Relaxed structures: In0.375Ga0.625As0.875Sb0.125/In0.125Al0.5625Ga0.3125As0.4375Sb0.5625 on InP(001)

Each layer is strained to the substrate's lattice, and an alloy is one quasirandom cell.

Bulk In0.125Al0.5625Ga0.3125As0.4375Sb0.5625, strained in its (001) plane (9 Al, 7 As, 5 Ga, 2 In and 9 Sb atoms), relaxed in r2SCAN+rVV10:
32
Lattice="8.3226 0 0 0 8.3226 0 0 0 12.1393" pbc="T T T"
Al 8.299 4.038 0.609
Al 4.178 4.055 0.599
Al 4.272 0.104 0.712
In 8.203 0.093 0.739
Sb 2.085 4.186 2.176
As 6.118 0.063 2.324
Sb 6.227 4.108 2.256
Sb 2.169 8.296 2.27
Al 6.216 6.354 3.697
Al 6.132 1.98 3.847
Ga 2.083 6.22 3.826
In 2.192 2.109 3.98
Sb 8.206 2.049 5.45
Sb 4.19 6.252 5.379
Sb 8.281 6.279 5.371
As 4.309 2.043 5.48
Al 4.299 4.052 6.855
Ga 8.197 4.164 6.937
Ga 8.319 0.007 7.038
Ga 4.186 0.071 6.95
Sb 2.106 4.131 8.34
As 6.229 0.032 8.393
As 2.109 0.067 8.372
As 6.21 4.119 8.386
Al 6.21 6.235 9.65
Al 6.23 2.078 9.833
Al 2.12 6.365 9.755
Ga 2.093 2.012 9.916
As 8.292 2.119 11.225
Sb 8.287 6.192 11.232
As 4.195 2.042 11.307
Sb 4.212 6.279 11.324

A superlattice of the two layers (14 Al, 31 As, 21 Ga, 13 In and 17 Sb atoms), relaxed in r2SCAN:
96
Lattice="8.3226 0 0 0 8.3226 0 0 0 35.7936" pbc="T T T"
In 4.162 0.038 0.846
Ga 4.199 4.11 0.825
In 8.307 4.194 0.899
In 0.016 8.277 0.936
As 2.211 4.139 2.317
As 6.126 4.162 2.341
As 6.224 8.314 2.446
As 2.113 0.009 2.478
Ga 6.213 2.107 3.733
Ga 2.145 6.193 3.734
Ga 6.191 6.21 3.712
Ga 2.124 2.121 3.791
As 8.304 6.136 4.987
As 8.295 2.185 5.072
As 4.193 6.231 5.14
As 4.205 2.08 5.188
Ga 4.249 4.185 6.524
Ga 8.226 4.2 6.483
Ga 4.246 8.286 6.528
In 8.245 8.287 6.5
Sb 2.066 4.229 7.961
As 6.245 4.248 7.952
Sb 2.178 8.245 8.088
As 6.146 8.225 8.062
In 6.203 2.112 9.493
Ga 6.207 6.199 9.482
In 2.109 2.122 9.703
Ga 2.107 6.19 9.651
As 8.284 6.23 10.887
As 4.194 6.128 10.997
As 8.263 2.079 11.089
As 4.216 2.193 11.198
In 4.184 8.272 12.545
In 8.298 8.262 12.549
Ga 4.18 4.213 12.567
In 8.306 4.211 12.561
As 2.183 4.198 14.028
As 6.139 4.197 14.036
As 2.082 8.301 14.102
As 6.24 8.307 14.139
Ga 2.117 2.1 15.396
Ga 6.205 2.12 15.396
Ga 6.218 6.221 15.437
Ga 2.113 6.238 15.459
As 8.314 2.184 16.707
As 4.169 2.075 16.832
As 8.303 6.161 16.759
As 4.19 6.262 16.842
In 8.239 0.031 18.225
Al 4.181 4.176 18.158
Al 8.297 4.155 18.164
Al 4.245 8.321 18.22
Sb 2.085 4.232 19.716
As 6.128 0.034 19.792
Sb 6.229 4.144 19.796
Sb 2.17 8.268 19.8
Al 6.22 6.374 21.229
Al 6.132 1.966 21.313
Ga 2.081 6.228 21.385
In 2.197 2.117 21.464
Sb 8.204 2.046 22.923
Sb 4.197 6.258 22.904
Sb 8.274 6.284 22.895
As 4.316 2.041 22.959
Ga 4.188 0.081 24.447
Al 4.303 4.044 24.351
Ga 8.193 4.153 24.426
Ga 8.319 0.018 24.529
Sb 2.102 4.128 25.828
As 6.232 0.037 25.876
As 2.106 0.071 25.854
As 6.214 4.114 25.876
Al 6.216 6.24 27.125
Al 2.115 6.371 27.234
Al 6.234 2.072 27.311
Ga 2.087 2.006 27.396
As 8.286 2.096 28.703
Sb 8.283 6.207 28.716
As 4.198 2.033 28.761
Sb 4.214 6.285 28.787
Al 4.178 4.047 30.169
Al 8.289 4.029 30.191
Al 4.283 0.11 30.314
In 8.185 0.094 30.396
Sb 2.084 4.155 31.724
Sb 6.216 4.102 31.821
Sb 2.193 8.306 31.871
As 6.082 0.077 31.981
Al 6.191 6.317 33.288
Ga 2.109 6.187 33.354
Al 6.095 2.035 33.481
In 2.216 2.125 33.578
Sb 8.308 6.254 34.846
Sb 8.212 2.057 35.002
Sb 4.162 6.148 34.964
As 4.286 2.168 35.134
